Relaxed structures: amorphous SiO2/HfO2 with an oxide layer of 75% Ga and 25% Lu

Each slab has the added oxide between SiO2 below and HfO2 above. Learned potentials melted, quenched and relaxed it. DFT then relaxed only its middle, for up to 12 steps.

A slab (Ga6Hf24Lu2O108Si24), relaxed in r2SCAN:
164
Lattice="10.5 0 0 0 10.5 0 0 0 29" pbc="T T F"
O 9.89 1.242 5.316
O 2.17 0.05 5.356
O 4.675 0.869 5.382
O 7.197 1.579 5.559
O 4.207 8.718 5.718
O 5.341 3.475 5.837
Si 0.76 0.581 6.009
Si 3.661 10.243 5.986
Si 5.706 1.906 6.101
O 4.379 6.017 6.096
O 2.787 3.875 6.198
Si 8.631 1.666 6.309
Si 4.265 4.461 6.551
Si 4.683 7.5 6.708
O 0.191 9.733 6.716
O 1.183 1.843 6.934
O 8.65 3.185 6.898
O 0.354 4.46 6.867
O 6.298 7.531 6.97
Si 1.56 3.396 7.146
O 8.454 5.859 7.273
Si 9.352 4.511 7.502
O 8.646 0.603 7.551
O 3.704 10.429 7.611
O 5.608 1.663 7.718
Si 7.62 7.162 7.857
O 8.622 8.437 7.854
Si 9.533 9.768 7.858
O 3.813 7.754 8.064
O 4.452 4.374 8.175
Si 4.726 0.668 8.642
O 2.054 3.38 8.691
O 9.582 4.357 9.098
Si 3.594 3.402 9.215
O 7.19 6.701 9.315
O 3.926 1.819 9.446
O 10.026 10.113 9.381
Si 4.146 8.476 9.527
O 5.144 9.834 9.471
O 2.725 8.82 10.178
O 5.042 7.502 10.528
O 9.98 2.126 10.616
Si 9.526 3.734 10.594
O 3.872 4.042 10.675
Si 6.644 7.294 10.69
Si 10.125 0.487 10.775
O 7.909 3.742 11.031
O 7.41 8.651 11.047
O 1.071 0.056 11.386
O 10.213 4.817 11.567
Si 1.963 9.184 11.597
O 5.33 1.956 11.652
O 7.217 6.263 11.818
O 8.954 10.491 11.832
Si 4.608 3.369 11.94
O 0.988 7.961 12.015
Si 7.285 4.683 12.175
Si 7.981 9.324 12.417
O 5.764 4.336 12.553
Lu 10.073 6.662 12.666
O 3.149 9.44 12.666
Ga 6.245 1.263 13.013
O 3.527 3.256 13.14
O 6.585 9.944 13.132
O 8.64 8.21 13.384
O 7.752 2.023 13.52
O 8.255 4.602 13.516
O 10.307 2.906 13.933
Si 8.708 3.13 14.099
Lu 4.534 9.51 14.119
O 4.727 1.139 14.278
O 2.08 1.421 14.274
Si 3.48 2.227 14.374
O 10.146 0.473 14.8
Si 0.597 1.776 14.827
O -0.001 6.849 14.852
O 3.123 8.067 15.214
O 8.457 3.094 15.725
Ga 1.494 7.478 15.726
O 3.637 2.986 15.773
Hf 9.003 7.429 16.096
O 5.496 8.885 16.139
O 8.071 5.666 16.198
O 0.78 2.293 16.344
Ga 4.422 7.41 16.308
Ga 9.649 10.273 16.336
O 4.89 5.647 16.424
O 1.967 5.801 16.526
O 8.201 9.178 16.478
Ga 3.355 4.514 16.617
O 0.392 8.805 16.643
Si 8.412 4.238 16.816
O 7.189 3.881 17.883
O 9.693 4.171 17.878
O 9.718 6.925 17.945
O 9.836 0.633 17.973
O 4.742 0.527 18.105
O 7.208 0.575 18.079
O 7.085 7.378 18.111
Hf 6.147 9.303 18.1
O 1.918 0.25 18.202
O 1.972 3.887 18.152
O 4.647 3.85 18.188
O 4.559 7.452 18.176
Hf 0.932 2.011 18.285
Hf 0.914 5.682 18.43
Hf 5.933 5.718 18.384
O 1.78 7.521 18.406
Hf 5.975 2.136 18.5
Ga 0.97 9.176 18.59
Hf 8.648 0.447 19.598
Hf 8.616 7.399 19.595
Hf 3.455 0.339 19.674
Hf 8.706 3.926 19.74
O 7.614 9.199 19.706
Hf 3.368 3.859 19.755
O 7.553 5.594 19.797
Hf 3.353 7.497 19.774
O 2.369 2.103 19.863
O 7.537 2.245 19.886
O 2.35 5.643 19.917
O 10.107 9.133 19.902
O 10.133 2.255 19.989
O 4.927 9.197 20.019
O 10.139 5.59 20.121
O 4.891 5.68 20.099
O 2.351 9.205 20.128
O 4.889 2.17 20.162
O 3.774 0.423 21.773
O 9.024 0.42 21.767
O 3.783 3.916 21.772
O 9.034 3.91 21.768
O 3.776 7.425 21.776
O 9.027 7.42 21.769
O 1.052 0.421 21.967
O 6.302 0.419 21.969
O 1.061 3.917 21.96
O 6.31 3.918 21.96
O 1.054 7.419 21.968
O 6.303 7.42 21.97
Hf 5.189 2.17 22.256
Hf 10.439 2.169 22.253
Hf 5.194 5.667 22.257
Hf 10.445 5.665 22.251
Hf 5.187 9.171 22.261
Hf 10.439 9.17 22.253
Hf 2.522 0.421 23.357
Hf 7.775 0.418 23.354
Hf 2.526 3.917 23.355
Hf 7.778 3.914 23.352
Hf 2.525 7.42 23.358
Hf 7.777 7.417 23.354
O 3.818 2.17 23.73
O 9.068 2.164 23.726
O 3.821 5.668 23.726
O 9.072 5.664 23.72
O 3.816 9.175 23.733
O 9.068 9.169 23.724
O 1.375 2.173 23.782
O 6.627 2.171 23.781
O 1.381 5.667 23.781
O 6.633 5.666 23.781
O 1.375 9.17 23.781
O 6.628 9.169 23.784

A slab (Ga6Hf24Lu2O108Si24), relaxed in r2SCAN:
164
Lattice="10.5 0 0 0 10.5 0 0 0 29" pbc="T T F"
O 2.688 8.373 5.386
O 5.634 8.903 5.425
O 8.114 7.74 5.483
O 8.917 5.226 5.718
O 0.233 7.231 5.707
O 9.83 2.774 5.93
O 7.098 3.295 6.134
O 2.514 5.866 6.056
Si 9.237 6.753 6.146
Si 4.132 8.754 6.088
O 1.936 1.716 6.206
Si 1.753 7.309 6.233
Si 7.04 8.724 6.23
O 4.581 2.198 6.395
Si 8.638 3.799 6.431
O 4.945 4.82 6.376
O 7.721 10.191 6.449
O 3.812 10.216 6.695
O 10.269 0.332 6.802
Si 0.407 1.832 6.757
Si 5.612 3.394 6.799
Si 3.354 1.25 6.907
Si 3.883 5.871 6.951
O 4.424 7.41 6.976
Si 8.854 0.055 7.561
O 9.16 6.843 7.769
O 6.888 8.104 7.751
O 1.863 7.658 7.853
O 8.757 3.938 8.058
O 0.353 2.418 8.296
O 8.46 1.379 8.411
O 5.71 3.415 8.404
O 3.043 1.366 8.475
O 3.432 5.638 8.506
Si 8.254 7.881 8.623
O 9.001 9.326 8.606
Si 9.342 2.672 8.889
Si 2.546 6.866 9.131
O 4.98 0.593 9.94
Si 3.598 1.457 9.971
Si 5.567 3.465 9.999
O 1.322 6.07 9.955
O 8.258 7.154 10.014
O 4.042 3.008 10.317
O 5.933 4.999 10.345
O 9.366 3.318 10.382
Lu 9.693 5.714 10.374
O 2.966 7.651 10.478
O 6.566 2.416 10.833
O 2.693 0.936 11.206
Si 5.937 0.902 11.227
O 6.921 10.126 11.313
Si 6.443 5.835 11.617
Si 1.863 6.891 11.575
O 6.231 7.436 11.554
O 0.188 6.871 11.891
O 8.012 5.303 11.986
Si 6.951 8.767 12.231
O 2.651 5.712 12.423
O 4.963 1.142 12.504
Hf 8.953 3.364 12.525
O 8.453 8.325 12.581
Si 3.326 1.145 12.737
O 1.858 8.259 12.66
O 8.613 1.469 12.803
O 0.248 3.955 12.888
O 5.666 5.326 12.947
O 0.06 10.308 13.098
O 2.775 2.512 13.332
Hf 10.285 8.343 13.337
Ga 2.025 4.168 13.383
O 6.159 9.13 13.559
O 3.047 10.37 13.723
Si 9.465 0.648 13.897
Ga 4.291 5.976 14.023
Si 2.515 8.881 14.038
O 8.114 3.813 14.303
Lu 7.649 5.893 14.303
O 3.734 7.82 14.326
O 9.519 7.03 14.642
O 3.114 4.844 14.829
O 8.726 10.05 14.933
Ga 5.439 8.339 14.969
O 1.287 8.761 15.095
O 9.806 1.642 15.167
O 5.806 6.512 15.185
O 0.799 5.487 15.873
Ga 8.683 3.393 16.083
Si 9.978 6.333 16.063
O 8.66 5.384 16.196
Si 8.852 0.511 16.296
O 5.318 9.253 16.434
O 7.703 1.734 16.463
Ga 2.468 5.302 16.58
O 9.97 7.502 17.196
O 10.245 0.354 17.29
O 10.052 3.165 17.357
O 2.294 3.596 17.534
O 4.096 5.62 17.524
O 2.248 7.267 17.486
O 8.047 10.106 17.498
O 2.262 0.132 17.651
O 7.58 3.804 17.748
Hf 1.1 8.848 17.672
Hf 1.121 1.946 17.918
O 7.111 7.149 17.908
Ga 6.569 2.022 18.051
Hf 6.342 9.085 18.057
O 5.237 3.296 18.226
Hf 6.175 5.289 18.175
O 5.448 0.545 18.474
O 10.027 5.486 19.096
Hf 3.491 6.993 19.138
Hf 8.906 7.12 19.105
Hf 9.115 3.751 19.16
Hf 3.569 3.871 19.157
O 4.744 8.655 19.18
O 10.218 8.882 19.209
Hf 3.634 10.485 19.169
Hf 9.121 0.105 19.252
O 7.741 1.802 19.528
O 2.676 1.915 19.529
O 10.395 1.855 19.495
O 2.297 8.862 19.554
O 2.328 5.412 19.698
O 7.612 5.365 19.687
O 4.959 5.507 19.722
O 7.696 8.997 19.714
O 3.55 0.138 21.296
O 8.799 0.14 21.295
O 3.545 3.648 21.293
O 8.796 3.64 21.296
O 3.551 7.14 21.294
O 8.8 7.143 21.293
O 1.024 0.142 21.491
O 6.274 0.14 21.487
O 1.02 3.641 21.491
O 6.27 3.641 21.49
O 1.026 7.143 21.485
O 6.275 7.143 21.492
Hf 2.136 1.892 21.78
Hf 7.388 1.892 21.779
Hf 2.139 5.392 21.777
Hf 7.387 5.392 21.779
Hf 2.143 8.892 21.779
Hf 7.392 8.892 21.78
Hf 4.807 0.14 22.877
Hf 10.054 0.139 22.879
Hf 4.8 3.642 22.877
Hf 10.05 3.64 22.879
Hf 4.804 7.141 22.879
Hf 10.057 7.141 22.875
O 3.51 1.897 23.248
O 8.76 5.394 23.25
O 0.7 1.89 23.306
O 5.95 1.89 23.302
O 8.759 1.892 23.252
O 0.701 5.392 23.3
O 3.507 5.394 23.254
O 5.949 5.39 23.304
O 0.707 8.89 23.302
O 3.515 8.891 23.253
O 5.957 8.893 23.305
O 8.766 8.893 23.253

A slab (Ga6Hf24Lu2O108Si24), relaxed in r2SCAN:
164
Lattice="10.5 0 0 0 10.5 0 0 0 29" pbc="T T F"
O 8.064 9.692 5.281
O 6.904 7.275 5.522
O 8.141 2.042 5.722
O 1.685 6.778 5.792
O 9.667 7.594 5.797
O 1.143 9.414 5.786
O 4.306 6.373 5.919
Si 8.178 8.204 5.986
O 1.596 1.596 6.1
O 2.412 4.269 6.16
Si 8.206 0.493 6.276
Si 0.683 7.931 6.32
Si 2.838 5.842 6.446
O 10.346 3.455 6.475
Si 5.647 7.048 6.575
Si 0.858 0.258 6.668
Si 1.409 3.101 6.733
O 9.749 0.4 6.79
Si 8.802 3.103 6.799
O 8.108 4.556 6.974
O 5.395 8.51 7.304
O 6.993 0.261 7.371
O 7.948 8.412 7.607
O 6.148 6.028 7.723
O 2.857 6.079 8.04
O 0.767 7.976 7.95
Si 6.639 9.309 8.039
O 8.52 2.298 8.195
O 1.36 10.481 8.191
O 1.627 2.932 8.32
Si 7.375 5.182 8.291
Si 0.899 9.18 9.041
O 6.852 3.969 9.225
O 8.309 6.046 9.307
Si 2.901 7.034 9.424
Si 7.589 2.556 9.51
O 6.579 9.286 9.644
O 2.283 8.538 9.665
O 6.649 1.304 9.876
Si 1.414 2.916 9.901
O 4.437 7.128 9.935
O 10.242 9.467 10.085
O 0.157 3.809 10.377
O 2.063 6.143 10.494
O 2.736 3.621 10.597
O 1.447 1.513 10.726
O 8.47 2.633 10.84
Si 6.788 10.448 10.751
Si 8.125 6.296 10.917
O 6.582 6.447 11.303
O 8.886 7.65 11.348
Si 2.741 5.028 11.429
Si 5.006 6.795 11.445
Si 9.503 3.654 11.517
Si 9.457 9.125 11.452
O 8.247 10.252 11.557
O 4.399 2.082 11.835
O 8.833 5.097 11.751
O 4.245 5.388 11.842
O 5.694 10.365 11.901
Ga 2.656 1.965 11.998
O 4.671 7.908 12.523
O 1.764 4.718 12.671
Si 5.381 1.223 12.773
O 10.318 9.367 12.806
O 9.863 2.853 12.892
O 6.774 1.9 13.118
O 0.702 6.962 13.573
Lu 8.557 1.119 13.765
O 2.117 1.973 13.8
Si 0.76 8.54 13.945
O 4.432 0.727 14.033
Si 1.572 5.655 14.034
O 2.246 9.165 14.113
Ga 0.524 2.942 14.399
O 3.014 6.152 14.488
Hf 4.534 8.505 14.468
O 4.21 3.297 14.601
Si 3.524 1.896 14.8
O 6.297 9.371 14.885
O 0.779 4.612 14.989
O 5.381 6.831 15.043
O 10.156 1.564 15.183
Ga 4.387 5.067 15.204
O 0.049 8.815 15.371
O 6.278 4.66 15.519
O 7.479 1.434 15.706
Ga 6.889 3.136 16.222
Ga 6.714 6.337 16.186
O 3.208 1.294 16.25
O 3.74 8.761 16.342
Lu 1.885 9.901 16.296
Ga 6.902 10.255 16.351
O 8.648 3.574 16.507
O 8.483 6.559 16.455
O 3.74 4.861 16.884
O 8.621 9.989 16.999
Hf 9.451 1.634 17.223
Hf 9.599 8.171 17.224
O 5.627 10.327 17.65
O 0.624 0.627 17.663
O 5.797 2.883 17.715
O 0.256 6.389 17.667
Hf 9.445 4.897 17.839
O 5.769 6.833 17.832
O 0.168 3.276 17.874
O 1.002 8.72 17.877
Hf 4.382 1.465 18.266
Hf 4.518 8.691 18.265
Hf 4.064 5.444 18.628
O 8.26 2.043 18.798
O 3.145 7.273 18.795
O 3.19 10.207 18.792
O 2.948 2.589 18.86
O 8.471 7.759 18.864
O 7.802 4.936 18.984
Hf 1.243 6.772 19.412
Hf 1.225 10.219 19.431
Hf 6.828 3.11 19.556
Hf 1.282 3.296 19.557
O 2.43 5.041 19.621
Hf 6.967 6.809 19.599
O 10.482 5.039 19.896
O 5.398 1.686 19.974
O 5.515 4.952 19.971
O 5.55 8.274 19.959
O 0.43 1.478 20.073
O 0.391 8.494 20.132
O 1.455 3.237 21.668
O 6.711 3.234 21.676
O 1.46 6.733 21.668
O 6.711 6.727 21.673
O 1.455 10.23 21.667
O 6.705 10.236 21.675
O 4.181 3.233 21.861
O 9.431 3.237 21.872
O 4.183 6.733 21.869
O 9.432 6.737 21.864
O 4.179 10.236 21.87
O 9.425 10.233 21.859
Hf 0.041 1.483 22.148
Hf 0.045 8.487 22.149
Hf 5.296 1.485 22.159
Hf 0.046 4.987 22.153
Hf 5.298 4.982 22.156
Hf 5.293 8.484 22.156
Hf 2.708 3.232 23.252
Hf 7.959 3.234 23.262
Hf 2.707 6.732 23.255
Hf 7.961 6.733 23.257
Hf 2.705 10.233 23.254
Hf 7.959 10.232 23.256
O 1.408 1.483 23.62
O 6.662 1.487 23.635
O 1.41 4.988 23.63
O 6.662 4.983 23.634
O 1.412 8.485 23.625
O 6.664 8.483 23.626
O 3.85 1.488 23.68
O 9.103 1.479 23.676
O 3.852 4.979 23.675
O 9.105 4.988 23.681
O 3.853 8.482 23.68
O 9.106 8.486 23.677

A slab (Ga6Hf24Lu2O108Si24), relaxed in r2SCAN:
164
Lattice="10.5 0 0 0 10.5 0 0 0 29" pbc="T T F"
O 3.106 8.949 5.326
O 0.48 10.253 5.355
O 5.95 8.423 5.478
O 4.925 0.256 5.807
O 8.492 9.428 5.914
Si 4.584 9.181 6.004
Si 1.683 9.349 6.049
O 8.967 1.576 6.056
Si 9.61 0.079 6.234
O 7.892 6.78 6.152
Si 7.364 8.308 6.322
O 0.907 7.991 6.443
O 6.48 2.259 6.57
O 8.209 4.13 6.746
O 10.202 5.732 6.865
Si 5.309 1.259 7.011
Si 8.014 2.541 6.978
Si 8.597 5.654 7.096
O 3.987 2.076 7.379
O 2.145 10.183 7.361
Si 0.682 6.831 7.521
O 4.511 8.769 7.598
O 10.131 0.107 7.791
O 2.105 6.207 7.893
O 7.072 8.589 7.905
O 5.833 0.377 8.274
O 1.533 2.036 8.339
Si 1.116 0.447 8.354
O 8.243 2.182 8.55
Si 5.747 9.278 8.544
Si 3.064 2.583 8.578
O 3.358 4.165 8.645
O 8.265 6.064 8.646
O 0.012 7.313 8.926
Si 2.675 5.5 9.212
Si 9.248 6.746 9.699
O 1.087 10.458 9.881
O 3.508 1.926 9.987
O 5.733 8.825 10.047
O 1.392 5.145 10.145
O 3.736 6.352 10.07
Si 8.188 1.966 10.163
O 9.092 0.638 10.48
O 8.807 3.335 10.825
O 6.788 1.692 10.88
Si 0.114 0.579 11.039
O 9.031 6.946 11.211
O 0.463 2.138 11.356
Si 3.342 2.134 11.595
Si 1.666 4.828 11.741
Si 3.903 6.524 11.699
Si 5.673 8.84 11.67
O 2.633 3.566 11.864
Si 9.898 3.181 12.042
O 4.344 8.016 12.04
O 2.632 0.843 12.218
O 5.086 5.557 12.208
O 7.009 8.109 12.218
O 5.51 10.321 12.166
Si 6.066 1.343 12.326
O 4.766 2.314 12.291
O 0.187 4.601 12.308
O 2.46 6.109 12.334
O 0.304 10.197 12.357
Si 8.182 7.124 12.72
O 7.602 5.611 13.007
Si 1.693 10.446 13.207
O 9.344 2.726 13.434
Si 6.041 5.437 13.518
O 2.36 9.047 13.528
O 6.804 1.446 13.703
O 9.073 7.649 13.903
O 5.711 4.085 14.293
O 1.412 0.784 14.551
O 5.867 6.675 14.562
O 2.34 3.749 14.973
Ga 4.2 3.665 15.19
Lu 9.394 3.791 15.178
O 3.006 6.63 15.21
Ga 2.453 8.409 15.192
O 0.035 5.707 15.342
Ga 9.87 7.45 15.561
Lu 6.419 1.313 15.747
O 4.131 1.889 15.659
Ga 1.838 5.361 15.774
O 0.766 8.61 15.941
Hf 2.089 1.826 16.037
O 4.042 8.729 16.08
O 7.517 10.084 16.094
O 7.739 3.046 16.224
Hf 4.895 6.744 16.223
O 0.288 2.849 16.412
O 4.099 4.837 16.658
O 9.169 7.835 17.308
O 2.155 0.29 17.51
O 6.244 5.658 17.579
O 1.71 5.489 17.651
O 5.805 8.056 17.682
O 5.642 0.18 17.772
O 9.25 4.866 17.822
O 2.381 2.913 17.927
O 5.61 2.921 17.924
Hf 7.575 9.364 17.858
Hf 7.345 3.955 17.972
O 2.323 8.188 18.031
Hf 0.496 9.169 18.037
Hf 4.099 9.214 18.102
O 9.372 10.438 18.139
Hf 0.513 3.86 18.215
Ga 4.011 3.797 18.364
O 7.732 2.357 19.199
Hf 9.22 6.444 19.256
Hf 2.255 6.617 19.316
Hf 2.244 1.279 19.38
Hf 5.78 1.377 19.369
O 0.282 2.237 19.365
Hf 5.94 6.656 19.351
O 0.345 7.619 19.384
O 7.66 7.698 19.442
Ga 9.164 1.183 19.513
O 4.146 7.654 19.499
O 3.948 5.17 19.611
O 3.991 2.381 19.732
O 0.513 5.119 19.836
O 7.471 5.125 19.789
O 0.855 10.225 19.786
O 3.923 10.397 19.754
O 7.366 10.398 19.76
O 2.258 1.008 21.424
O 5.759 1.008 21.428
O 9.259 1.009 21.428
O 2.26 6.26 21.433
O 5.759 6.256 21.431
O 9.262 6.26 21.43
O 2.262 3.733 21.623
O 5.761 3.729 21.624
O 9.262 3.733 21.628
O 2.262 8.981 21.626
O 5.762 8.979 21.622
O 9.26 8.981 21.624
Hf 0.511 4.848 21.915
Hf 4.012 4.846 21.913
Hf 7.512 4.845 21.913
Hf 0.51 10.096 21.909
Hf 4.013 10.094 21.908
Hf 7.512 10.096 21.911
Hf 2.261 2.258 23.01
Hf 5.761 2.257 23.014
Hf 9.261 2.258 23.014
Hf 2.26 7.51 23.018
Hf 5.761 7.508 23.014
Hf 9.26 7.509 23.015
O 0.511 0.963 23.381
O 4.011 0.962 23.379
O 7.512 0.962 23.385
O 0.514 3.403 23.438
O 4.011 3.404 23.438
O 7.51 3.403 23.44
O 0.51 6.214 23.389
O 4.012 6.213 23.386
O 7.511 6.213 23.384
O 0.51 8.656 23.438
O 4.012 8.655 23.439
O 7.509 8.654 23.439

A slab (Ga6Hf24Lu2O108Si24), relaxed in r2SCAN:
164
Lattice="10.5 0 0 0 10.5 0 0 0 29" pbc="T T F"
O 5.563 3.87 5.402
O 8.309 4.967 5.416
O 2.836 3.386 5.636
O 0.028 6.51 5.676
O 0.514 9.245 5.792
O 0.252 3.848 5.9
O 1.137 1.319 6.094
Si 7.028 4.199 6.104
Si 9.777 5.136 6.138
O 6.629 0.207 6.297
O 9.182 0.542 6.316
O 7.637 2.713 6.312
Si 4.324 3.213 6.278
O 4.456 1.588 6.407
Si 1.472 2.885 6.373
Si 0.607 7.782 6.506
O 4.326 9.26 6.456
Si 0.201 0.11 6.627
Si 5.103 0.162 6.848
Si 7.81 1.194 6.812
O 2.194 7.564 6.824
O 6.644 5.121 7.399
Si 3.623 8.075 7.395
O 4.559 6.758 7.608
O 4.365 4.037 7.701
O 9.522 5.233 7.725
O 10.154 7.907 7.829
O 1.792 2.909 7.964
Si 5.218 5.362 8.167
O 0.399 10.289 8.248
O 7.838 1.337 8.414
O 5.194 0.178 8.456
O 3.38 8.829 8.82
Si 10.381 8.952 9.061
Si 8.825 5.282 9.173
O 7.875 6.583 9.308
O 6.137 8.489 9.25
O 8.275 3.782 9.365
Si 2.199 2.924 9.53
O 8.802 9.114 9.471
Si 4.803 9.423 9.473
Si 7.635 2.34 9.692
O 5.352 5.245 9.745
Si 7.595 8.087 9.808
O 3.717 3.15 9.95
O 6.14 2.682 10.156
O 1.461 4.206 10.212
O 1.808 1.543 10.266
O 0.705 8.555 10.386
Si 5.048 3.832 10.541
O 9.78 5.478 10.484
O 8.336 1.675 11.005
O 4.561 9.507 11.057
Si 0.311 4.527 11.261
O 7.555 8.169 11.43
O 10.358 0.255 11.537
Si 0.681 9.398 11.772
Ga 2.541 1.139 11.852
O 10.246 3.114 11.854
Si 9.59 1.617 11.991
O 4.916 4.278 12.05
O 4.281 1.532 12.243
O 2.211 9.821 12.181
O 6.626 0.135 12.375
O 0.831 5.403 12.542
Si 7.033 9.082 12.626
Ga 4.147 8.88 12.742
O 0.161 8.483 13.038
Si 5.474 0.95 13.176
O 2.057 2.339 13.248
O 5.836 8.292 13.371
O 9.649 1.429 13.64
Lu 3.987 3.357 13.617
O 3.19 7.612 13.688
O 8.22 9.221 13.724
O 5.95 2.264 13.953
Si 1.054 5.38 14.131
Ga 1.678 8.425 14.196
O 4.697 10.341 14.155
Ga 0.608 2.4 14.309
O 2.583 5.013 14.5
O 5.515 5.79 14.539
O 8.453 5.883 14.532
Hf 9.207 7.862 14.655
O 0.116 4.189 14.759
O 1.714 10.092 14.767
O 0.666 6.815 14.876
Si 6.934 6.036 15.261
O 8.453 2.665 15.576
Hf 3.897 6.182 15.559
O 7.088 0.42 15.744
O 4.142 2.851 15.721
O 7.182 7.608 15.676
Hf 5.877 9.283 15.652
Ga 8.944 4.388 15.766
Hf 9.047 0.76 15.876
O 0.653 1.731 16.049
Lu 6.334 2.559 16.099
O 4.231 8 16.229
O 9.596 9.057 16.16
O 7.069 4.802 16.292
Ga 1.951 0.299 16.357
O 4.287 5.15 17.14
O 9.449 4.541 17.504
O 1.457 9.454 17.535
O 5.628 9.635 17.499
O 3.073 1.034 17.603
Hf 3.588 3.023 17.583
O 9.277 1.227 17.713
O 1.763 4.003 17.659
Hf 0.062 2.811 18.106
O 5.528 3.056 18.059
Hf 10.197 8.407 18.176
Hf 4.502 8.203 18.368
O 2.985 6.907 18.638
O 8.525 7.448 18.607
O 0.381 6.639 18.707
O 5.823 6.861 18.79
Hf 5.504 4.96 19.063
O 1.167 1.771 19.246
Hf 1.941 5.403 19.22
Hf 9.005 5.624 19.226
Hf 1.969 10.495 19.277
O 3.653 4.187 19.631
O 7.353 4.498 19.643
O 0.1 4.228 19.72
O 0.264 9.417 19.739
O 3.652 9.443 19.703
O 1.965 0.18 21.36
O 5.47 0.178 21.359
O 8.969 0.182 21.36
O 1.974 5.43 21.373
O 5.473 5.429 21.373
O 8.976 5.435 21.379
O 1.969 2.904 21.564
O 5.472 2.903 21.561
O 8.972 2.907 21.568
O 5.472 8.148 21.557
O 1.974 8.151 21.556
O 8.973 8.153 21.565
Hf 0.224 9.269 21.841
Hf 3.723 9.267 21.839
Hf 7.221 9.266 21.843
Hf 0.222 4.021 21.86
Hf 3.722 4.019 21.853
Hf 7.221 4.021 21.858
Hf 1.968 1.429 22.947
Hf 5.47 1.429 22.946
Hf 8.969 1.429 22.949
Hf 1.975 6.684 22.954
Hf 5.473 6.682 22.956
Hf 8.975 6.685 22.961
O 0.217 0.134 23.316
O 3.72 0.136 23.311
O 7.218 0.134 23.316
O 0.23 5.388 23.336
O 3.725 5.387 23.328
O 7.223 5.387 23.333
O 0.22 2.575 23.382
O 3.72 2.576 23.377
O 7.218 2.576 23.38
O 0.227 7.831 23.375
O 3.723 7.832 23.375
O 7.221 7.83 23.377

A slab (Ga6Hf24Lu2O108Si24), relaxed in r2SCAN:
164
Lattice="10.5 0 0 0 10.5 0 0 0 29" pbc="T T F"
O 8.124 0.929 5.362
O 7.974 6.078 5.506
O 0.269 1.223 5.634
O 9.106 3.44 5.563
O 7.489 8.835 5.579
O 5.513 0.102 5.676
Si 9.298 1.867 6
Si 7.098 10.354 6.024
O 2.879 0.58 6.175
O 4.642 2.486 6.267
Si 8.251 4.642 6.285
O 5.643 7.14 6.3
Si 7.268 7.373 6.26
O 1.047 9.253 6.439
O 6.774 4.021 6.485
O 4.247 4.987 6.522
Si 1.318 0.357 6.555
Si 4.408 0.924 6.559
O 2.831 7.26 6.618
Si 4.265 6.544 6.942
Si 5.257 3.793 6.954
Si 1.547 7.996 7.345
O 7.22 0.104 7.636
O 9.171 1.807 7.62
O 0.276 7.023 7.628
O 9.016 5.047 7.674
O 8.074 7.434 7.693
O 4.71 0.629 8.149
O 1.049 0.831 8.092
Si 9.333 6.546 8.248
O 5.75 8.758 8.452
O 5.366 3.629 8.566
O 4.401 6.579 8.564
Si 6.03 10.327 8.69
Si 10.263 1.562 8.773
O 2.059 8.61 8.753
O 2.837 3.448 9.126
O 0.269 2.917 9.464
Si 5.237 7.616 9.485
Si 4.341 3.629 9.794
O 9.451 0.73 9.924
O 9.166 6.472 9.861
O 8.414 8.836 10.034
O 6.67 0.329 10.067
Si 1.596 3.381 10.243
O 6.505 7.009 10.287
Si 2.575 8.573 10.296
Si 8.2 10.357 10.434
O 4.195 8.402 10.452
O 4.354 4.987 10.669
Si 8.063 7.378 10.677
O 4.827 2.468 10.854
O 1.185 4.799 10.952
O 2.031 7.233 11.009
O 2.07 9.881 11.062
O 2.019 2.401 11.446
Si 1.555 6.024 11.918
O 8.081 10.367 12.032
Ga 2.452 0.767 12.098
O 8.247 7.379 12.25
Si 4.97 2.122 12.43
Ga 4.495 5.127 12.415
O 6.56 1.987 12.816
O 0.365 6.66 12.848
O 4.118 0.832 12.853
O 2.708 5.486 13.011
O 10.417 9.412 13.11
Si 7.656 0.854 13.188
O 4.284 3.384 13.287
O 5.865 5.791 13.297
O 9.21 1.571 13.47
O 1.377 0.974 13.706
Si 10.362 0.381 13.783
Si 0.315 7.976 13.82
O 0.742 3.651 13.887
Ga 8.269 6.706 13.904
O 8.416 4.915 13.958
Hf 2.508 3.787 14.403
Ga 9.573 3.755 14.42
O 7.386 0.126 14.566
O 1.714 8.054 14.591
Si 5.809 6.145 14.874
O 9.634 7.73 14.932
O 4.429 6.961 15.045
O 7.059 7.09 15.213
O 10.24 0.208 15.425
Ga 1.47 0.84 15.836
O 5.75 4.801 15.821
O 2.835 10.146 15.844
O 2.389 5.111 15.905
Hf 2.78 7.112 15.94
O 5.571 1.806 16.006
Lu 7.645 1.53 16.077
O 2.355 2.477 16.073
Ga 4.274 0.684 16.152
O 9.216 3.17 16.16
Lu 9.642 8.967 16.88
O 1.066 7.853 17.401
O 3.754 7.997 17.526
O 8.127 0.106 17.554
O 0.806 0.103 17.683
Hf 5.861 4.364 17.728
O 4.091 5.522 17.794
O 7.659 5.456 17.798
O 4.017 0.19 17.933
Hf 2.517 4.17 17.898
O 0.532 5 17.863
Hf 9.18 4.125 17.997
O 7.271 2.821 18.082
Hf 2.427 9.324 18.18
O 4.377 3.089 18.32
O 9.272 7.748 18.701
O 2.04 2.55 19.022
O 9.545 2.529 19.138
Hf 7.781 1.151 19.243
Hf 0.618 6.645 19.197
Hf 4.202 6.877 19.298
O 5.954 7.857 19.293
Hf 0.562 1.242 19.378
Hf 4.036 1.472 19.384
Hf 7.589 6.771 19.364
O 2.348 5.334 19.673
O 5.883 5.318 19.735
O 2.324 7.906 19.657
O 2.378 0.126 19.85
O 5.899 0.648 19.784
O 9.372 5.388 19.809
O 9.415 0.064 19.877
O 4.134 1.311 21.447
O 7.634 1.311 21.449
O 0.634 1.304 21.45
O 0.638 6.554 21.454
O 4.135 6.563 21.451
O 7.634 6.564 21.454
O 0.636 4.028 21.644
O 4.135 4.036 21.647
O 7.638 4.038 21.642
O 0.635 9.278 21.635
O 4.136 9.285 21.649
O 7.634 9.285 21.647
Hf 2.385 5.15 21.937
Hf 5.886 5.154 21.932
Hf 9.389 5.152 21.936
Hf 2.384 10.398 21.928
Hf 5.884 10.402 21.934
Hf 9.386 10.401 21.93
Hf 0.634 2.561 23.035
Hf 4.134 2.563 23.033
Hf 7.635 2.567 23.031
Hf 0.635 7.816 23.033
Hf 4.134 7.813 23.038
Hf 7.634 7.817 23.038
O 2.384 1.268 23.4
O 5.882 1.273 23.404
O 9.384 1.271 23.402
O 2.388 6.521 23.408
O 5.883 6.523 23.406
O 9.385 6.523 23.407
O 2.383 3.71 23.465
O 5.887 3.714 23.457
O 9.385 3.713 23.462
O 2.38 8.963 23.459
O 5.885 8.965 23.466
O 9.389 8.965 23.458
